Relaxed structures: P63/m Si3N4(11-20) on F-43m ZnTe(110)

2 cells of Si3N4(11-20) on 3 of ZnTe(110), with [0001] along [001]; the film is strained by +4.8% and −1.9% in the plane and −0.4% along its normal. The learned potential PET-MAD placed the film on the substrate, for up to three pairs of terminations. DFT then relaxed up to 6 Å on each side of the interface, with the rest of the substrate held and the rest of the film rigid, and the same atoms of each slab alone.

The strained slab of P63/m Si3N4(11-20) alone (80 N and 60 Si atoms), relaxed in r2SCAN+rVV10:
140
Lattice="0 6.0853 0 -12.909 0 0 0 0 33.6" pbc="T T F"
N -6.581 1.771 6.898
N -6.58 4.814 6.898
Si -6.248 0.25 7.41
Si -6.248 3.293 7.409
N -4.387 0.248 7.756
N -4.387 3.291 7.756
Si -3.719 1.77 8.184
Si -3.719 4.812 8.184
N -0.151 0.249 8.357
N -0.151 3.292 8.358
Si -0.532 1.77 8.882
Si -0.532 4.813 8.882
N -6.692 0.249 9.248
N -2.396 1.77 9.177
N -6.691 3.292 9.248
N -2.396 4.813 9.177
Si -8.089 0.249 10.101
Si -8.088 3.292 10.101
N -8.906 1.771 10.341
N -8.907 4.813 10.341
Si -5.578 0.249 10.519
Si -5.579 3.292 10.52
N -4.705 1.77 10.594
N -4.705 4.813 10.594
N -0.164 1.771 10.699
N -0.165 4.813 10.698
Si -2.913 1.77 10.781
Si -2.913 4.812 10.781
Si -12.654 0.249 11.401
Si -12.652 3.293 11.402
N -10.891 0.25 11.638
N -2.677 0.248 11.639
N -10.889 3.292 11.638
N -2.676 3.291 11.639
Si -10.054 1.77 11.685
Si -10.055 4.814 11.685
N -6.839 0.247 11.882
N -6.84 3.29 11.883
Si -7.242 1.768 12.809
Si -7.242 4.812 12.809
N -8.929 1.772 13.026
N -8.93 4.814 13.026
N -0.336 0.25 13.051
N -0.336 3.293 13.051
Si -2.038 0.248 13.229
Si -2.038 3.291 13.229
N -2.51 1.771 14.002
N -2.51 4.813 14.002
Si -12.206 0.252 14.397
N -11.308 1.774 14.424
N -6.519 1.766 14.4
Si -12.206 3.294 14.397
N -11.308 4.817 14.424
N -6.519 4.809 14.4
Si -9.591 1.774 14.612
Si -9.591 4.817 14.612
Si -6.11 0.246 15.21
Si -6.11 3.288 15.21
N -4.393 0.247 15.399
N -9.18 0.253 15.419
Si -3.496 1.768 15.423
N -9.18 3.295 15.419
N -4.393 3.289 15.399
Si -3.496 4.811 15.423
N -0.284 0.25 15.816
N -0.284 3.292 15.816
Si -0.757 1.771 16.593
Si -0.757 4.814 16.593
N -6.784 0.249 16.798
N -2.465 1.771 16.804
N -6.784 3.292 16.798
N -2.465 4.814 16.804
Si -8.492 0.248 17.01
Si -8.492 3.291 17.01
N -8.965 1.771 17.784
N -8.965 4.813 17.784
Si -5.752 0.252 18.178
N -4.853 1.774 18.205
N -0.064 1.766 18.182
Si -5.752 3.294 18.178
N -4.853 4.817 18.205
N -0.064 4.809 18.182
Si -3.136 1.774 18.393
Si -3.136 4.817 18.393
Si -12.564 0.246 18.991
Si -12.564 3.288 18.991
N -10.848 0.247 19.181
N -2.725 0.253 19.201
Si -9.95 1.768 19.204
N -10.848 3.289 19.181
N -2.725 3.295 19.201
Si -9.95 4.811 19.204
N -6.739 0.25 19.598
N -6.739 3.292 19.598
Si -7.211 1.771 20.374
Si -7.211 4.814 20.374
N -0.33 0.249 20.58
N -8.919 1.771 20.585
N -0.33 3.292 20.58
N -8.919 4.814 20.585
Si -2.017 0.251 20.788
Si -2.017 3.294 20.788
N -2.431 1.772 21.736
N -2.431 4.815 21.736
Si -12.106 0.248 21.9
Si -12.106 3.29 21.9
N -11.272 1.769 21.979
N -6.544 1.772 21.96
N -11.272 4.812 21.979
N -6.544 4.814 21.96
Si -9.522 1.769 22.213
Si -9.522 4.812 22.213
Si -6.335 0.251 22.807
Si -6.335 3.293 22.807
N -9.11 0.248 22.947
N -9.11 3.291 22.947
N -4.553 0.25 23.129
Si -3.653 1.773 23.125
N -4.553 3.293 23.129
Si -3.653 4.816 23.125
N -0.325 0.249 23.256
N -0.325 3.292 23.256
Si -1.142 1.77 23.469
Si -1.142 4.813 23.469
N -6.856 0.252 24.412
N -2.514 1.774 24.365
N -6.856 3.295 24.412
N -2.514 4.816 24.365
Si -8.671 0.248 24.726
Si -8.671 3.291 24.726
Si -5.446 0.251 25.299
N -9.041 1.77 25.278
Si -5.446 3.294 25.299
N -9.041 4.813 25.278
N -4.82 1.772 25.784
N -4.82 4.815 25.784
Si -2.966 1.772 26.183
Si -2.966 4.815 26.183
N -2.646 0.251 26.709
N -2.646 3.294 26.709

The interface (80 N, 60 Si, 27 Te and 27 Zn atoms), relaxed in r2SCAN+rVV10:
194
Lattice="0 6.0853 0 -12.909 0 0 0 0 51.84" pbc="T T F"
Te -10.761 4.4 6.645
Te -6.458 4.4 6.645
Te -2.155 4.4 6.645
Zn -8.611 5.62 7.373
Zn -4.308 5.62 7.373
Zn -0.005 5.62 7.373
Zn -10.759 3.059 8.906
Zn -6.456 3.059 8.906
Zn -2.153 3.059 8.906
Te -8.609 1.528 9.01
Te -4.306 1.528 9.01
Te -0.003 1.528 9.01
Te -10.757 4.547 11.114
Te -6.454 4.547 11.114
Te -2.151 4.547 11.114
Zn -8.605 6.075 11.157
Zn -4.302 6.075 11.157
Zn 0.001 6.075 11.157
Te -8.606 1.521 13.28
Te -4.303 1.521 13.28
Te 0 1.521 13.28
Zn -10.758 3.043 13.28
Zn -6.455 3.043 13.28
Zn -2.151 3.043 13.28
Zn -8.606 0 15.431
Zn -4.303 0 15.431
Zn 0 0 15.431
Te -10.758 4.564 15.431
Te -6.455 4.564 15.431
Te -2.151 4.564 15.431
Te -8.606 1.521 17.583
Te -4.303 1.521 17.583
Te 0 1.521 17.583
Zn -10.758 3.043 17.583
Zn -6.455 3.043 17.583
Zn -2.151 3.043 17.583
Zn -12.85 5.972 19.645
Zn -4.402 0.021 19.727
Te -2.212 4.626 19.656
Zn -8.571 0.042 19.768
Te -10.688 4.521 19.77
Te -6.461 4.516 19.817
Te -12.893 1.57 21.642
Zn -2.192 2.886 21.567
Te -8.5 1.625 21.919
Te -4.344 1.411 21.969
Zn -10.735 3.053 22.05
Zn -6.385 3.189 22.174
Zn -1.077 0.582 23.735
Te -10.844 5.133 23.692
Zn -4.378 5.524 23.747
Zn -8.341 5.769 23.651
Te -2.107 4.212 23.819
Te -6.459 4.335 24.566
Si -0.987 0.806 26.037
Si -0.956 3.835 26.23
Si -11.319 5.285 26.203
N -0.117 5.329 26.276
N -0.088 2.332 26.352
N -10.796 0.707 26.856
N -10.778 3.826 26.904
Si -11.473 2.275 27.114
N -2.216 0.764 27.202
N -2.248 3.811 27.266
Si -2.722 2.265 28.037
Si -2.724 5.351 28.038
N -8.345 0.757 28.223
N -4.378 2.251 28.211
N -8.338 3.774 28.235
N -4.383 5.36 28.205
Si -9.97 0.648 28.433
Si -9.962 3.88 28.457
N -10.844 2.257 28.922
N -10.623 5.313 29.224
N -1.816 2.272 29.542
N -1.833 5.325 29.547
Si -7.471 0.752 29.672
Si -7.465 3.788 29.681
Si -4.923 2.269 29.812
N -6.627 5.314 29.849
Si -4.925 5.321 29.809
N -6.623 2.269 29.854
Si -1.44 0.751 30.367
Si -1.444 3.801 30.359
N -12.611 0.744 30.509
N -12.61 3.798 30.499
N -4.45 0.752 30.61
Si -11.751 2.269 30.554
N -4.444 3.796 30.598
Si -11.701 5.315 30.588
N -8.572 0.754 31.034
N -8.573 3.788 31.037
Si -8.987 2.27 31.79
Si -8.995 5.314 31.787
N -10.713 2.273 31.938
N -2.079 0.756 31.974
N -2.078 3.797 31.97
N -10.708 5.315 31.99
Si -3.798 0.752 32.188
Si -3.798 3.795 32.188
N -4.271 2.274 32.962
N -4.271 5.317 32.962
Si -1.058 0.755 33.356
N -8.279 2.27 33.36
N -0.159 2.278 33.383
Si -1.058 3.798 33.356
N -8.279 5.313 33.36
N -0.159 5.32 33.383
Si -11.351 2.277 33.572
Si -11.351 5.32 33.572
Si -7.87 0.749 34.169
Si -7.87 3.792 34.169
N -10.94 0.756 34.379
N -6.154 0.75 34.359
Si -5.256 2.271 34.383
N -10.94 3.799 34.379
N -6.154 3.793 34.359
Si -5.256 5.314 34.383
N -2.044 0.753 34.776
N -2.044 3.796 34.776
Si -2.517 2.274 35.552
Si -2.517 5.317 35.552
N -8.545 0.752 35.758
N -4.225 2.275 35.763
N -8.545 3.795 35.758
N -4.225 5.317 35.763
Si -10.252 0.752 35.97
Si -10.252 3.795 35.97
N -10.725 2.274 36.744
N -10.725 5.317 36.744
Si -7.512 0.755 37.138
N -1.825 2.27 37.142
Si -7.512 3.798 37.138
N -1.825 5.313 37.142
N -6.613 2.278 37.165
N -6.613 5.32 37.165
Si -4.897 2.277 37.353
Si -4.897 5.32 37.353
Si -1.416 0.749 37.951
Si -1.416 3.792 37.951
N -12.608 0.75 38.14
N -12.608 3.793 38.14
N -4.486 0.756 38.161
Si -11.711 2.271 38.164
N -4.486 3.799 38.161
Si -11.711 5.314 38.164
N -8.499 0.753 38.558
N -8.499 3.796 38.558
Si -8.972 2.274 39.334
Si -8.972 5.317 39.334
N -2.09 0.752 39.54
N -10.68 2.275 39.545
N -2.09 3.795 39.54
N -10.68 5.317 39.545
Si -3.799 0.757 39.725
Si -3.799 3.8 39.725
N -4.18 2.278 40.48
N -4.18 5.321 40.48
Si -1.053 0.752 40.923
N -8.37 2.275 40.917
Si -1.053 3.795 40.923
N -8.37 5.317 40.917
N -0.167 2.274 40.99
N -0.167 5.316 40.99
Si -11.325 2.274 41.147
Si -11.325 5.317 41.147
N -6.183 0.755 41.541
N -6.183 3.797 41.541
Si -7.877 0.754 41.692
Si -7.877 3.796 41.692
Si -5.359 2.276 41.792
Si -5.359 5.319 41.792
N -10.981 0.752 41.98
N -10.981 3.795 41.98
N -1.984 0.755 42.507
N -1.984 3.798 42.507
Si -2.958 2.278 43.039
Si -2.958 5.321 43.039
N -4.535 2.275 43.234
N -4.535 5.317 43.234
N -8.383 0.76 43.285
N -8.383 3.802 43.285
Si -10.003 0.753 43.459
Si -10.003 3.796 43.459
N -10.539 2.274 44.265
N -10.539 5.317 44.265
Si -1.369 0.755 44.354
Si -1.369 3.798 44.354
N -2.061 2.277 44.594
N -2.061 5.32 44.594
N -12.726 0.759 45.073
N -12.726 3.802 45.073
Si -11.882 2.28 45.213
Si -11.882 5.323 45.213

The strained slab of P63/m Si3N4(11-20) alone (80 N and 60 Si atoms), relaxed in r2SCAN+rVV10:
140
Lattice="0 6.0853 0 -12.909 0 0 0 0 33.6" pbc="T T F"
Si -0.995 3.793 7.263
N -0.05 2.259 7.745
N -0.05 5.326 7.745
Si -0.768 0.75 7.929
N -10.65 0.75 8.096
N -10.662 3.793 8.09
Si -11.364 2.275 8.328
Si -11.364 5.311 8.328
N -2.33 0.75 8.395
N -2.28 3.793 8.391
Si -2.821 2.305 9.195
Si -2.821 5.28 9.195
N -4.459 2.285 9.4
N -4.459 5.299 9.4
N -8.19 0.749 9.47
N -8.193 3.792 9.468
Si -9.784 0.75 9.656
Si -9.787 3.792 9.654
N -10.742 2.272 10.172
N -10.742 5.313 10.171
N -1.853 2.27 10.683
N -1.853 5.315 10.683
Si -7.413 0.748 10.949
Si -7.414 3.791 10.946
Si -4.91 2.271 11.021
Si -4.91 5.312 11.021
N -6.596 2.269 11.219
N -6.596 5.312 11.219
Si -1.484 0.75 11.517
Si -1.475 3.793 11.512
N -12.627 0.75 11.611
N -12.623 3.793 11.62
Si -11.744 2.272 11.723
Si -11.744 5.313 11.724
N -4.39 0.749 11.771
N -4.394 3.791 11.774
N -8.641 0.748 12.208
N -8.641 3.79 12.208
Si -9.015 2.269 12.975
Si -9.015 5.311 12.975
N -2.071 0.751 13.142
N -10.738 2.27 13.121
N -2.07 3.793 13.139
N -10.738 5.315 13.121
Si -3.797 0.749 13.361
Si -3.797 3.791 13.361
N -4.27 2.271 14.135
N -4.27 5.314 14.135
Si -1.057 0.752 14.529
N -8.278 2.267 14.532
Si -1.057 3.794 14.529
N -8.278 5.309 14.532
N -0.158 2.274 14.556
N -0.158 5.317 14.556
Si -11.351 2.274 14.744
Si -11.351 5.317 14.744
Si -7.87 0.746 15.342
Si -7.87 3.788 15.342
N -6.153 0.747 15.531
N -6.153 3.789 15.531
N -10.94 0.753 15.552
Si -5.256 2.268 15.555
N -10.94 3.796 15.552
Si -5.256 5.311 15.555
N -2.044 0.75 15.949
N -2.044 3.792 15.949
Si -2.517 2.271 16.725
Si -2.517 5.314 16.725
N -8.544 0.749 16.93
N -4.224 2.271 16.936
N -8.544 3.792 16.93
N -4.224 5.314 16.936
Si -10.252 0.749 17.142
Si -10.252 3.791 17.142
N -10.724 2.271 17.916
N -10.724 5.314 17.916
Si -7.511 0.752 18.311
N -6.613 2.274 18.337
N -1.824 2.267 18.314
Si -7.511 3.794 18.311
N -6.613 5.317 18.337
N -1.824 5.309 18.314
Si -4.896 2.274 18.526
Si -4.896 5.317 18.526
Si -1.415 0.746 19.124
Si -1.415 3.788 19.124
N -12.607 0.747 19.313
N -4.485 0.753 19.333
Si -11.71 2.268 19.337
N -12.607 3.789 19.313
N -4.485 3.796 19.333
Si -11.71 5.311 19.337
N -8.498 0.75 19.73
N -8.498 3.792 19.73
Si -8.971 2.271 20.507
Si -8.971 5.314 20.507
N -2.089 0.749 20.712
N -10.679 2.271 20.718
N -2.089 3.792 20.712
N -10.679 5.314 20.718
Si -3.798 0.754 20.898
Si -3.798 3.796 20.898
N -4.179 2.275 21.652
N -4.179 5.317 21.652
Si -1.052 0.749 22.096
N -8.369 2.271 22.089
Si -1.052 3.791 22.096
N -8.369 5.314 22.089
N -0.167 2.27 22.162
N -0.167 5.313 22.162
Si -11.324 2.271 22.319
Si -11.324 5.313 22.319
N -6.183 0.751 22.713
N -6.183 3.794 22.713
Si -7.876 0.75 22.865
Si -7.876 3.793 22.865
Si -5.359 2.272 22.965
Si -5.359 5.315 22.965
N -10.98 0.749 23.152
N -10.98 3.792 23.152
N -1.984 0.752 23.679
N -1.984 3.795 23.679
Si -2.957 2.275 24.211
Si -2.957 5.317 24.211
N -4.535 2.271 24.406
N -4.535 5.314 24.406
N -8.382 0.757 24.458
N -8.382 3.799 24.458
Si -10.002 0.75 24.632
Si -10.002 3.793 24.632
N -10.538 2.271 25.438
N -10.538 5.314 25.438
Si -1.368 0.752 25.526
Si -1.368 3.795 25.526
N -2.06 2.274 25.766
N -2.06 5.316 25.766
N -12.725 0.756 26.246
N -12.725 3.798 26.246
Si -11.882 2.277 26.386
Si -11.882 5.32 26.386
